Relaxed surfaces of Zr3C2O2 (R-3m)

Miller indices refer to the conventional cell with roughly a = 3.4 Å, c = 26.5 Å. A slab's termination, or an adsorbate's site, needn't be the most stable one. Unless it was free, the lattice is the bulk crystal's, which may come from another functional.

A (0001) slab with H added as an adsorbate (C8HO8Zr12), relaxed in r2SCAN with the first 16 atoms held:
29
Lattice="6.7732 0 0 -3.3866 5.8657 0 0 0 22.1386" pbc="T T F"
O 0 0 6.209
O 3.387 0 6.209
O -1.693 2.933 6.209
O 1.693 2.933 6.209
Zr 1.693 0.978 7.075
Zr 5.08 0.978 7.075
Zr 0 3.91 7.075
Zr 3.387 3.91 7.075
C 0 1.955 8.469
C 3.387 1.955 8.469
C -1.693 4.888 8.469
C 1.693 4.888 8.469
Zr 0 0 9.819
Zr 3.387 0 9.819
Zr -1.693 2.933 9.819
Zr 1.693 2.933 9.819
C 1.681 0.971 11.217
C 5.093 0.971 11.217
C 0 3.911 11.214
C 3.387 3.925 11.217
Zr 0.001 2.026 12.513
Zr -1.632 4.853 12.513
Zr 1.634 4.854 12.514
Zr 3.387 1.956 12.572
O -1.684 2.938 13.479
O 1.686 2.938 13.48
O 0.001 5.856 13.48
O 0 0 13.694
H 0.002 0.001 14.657
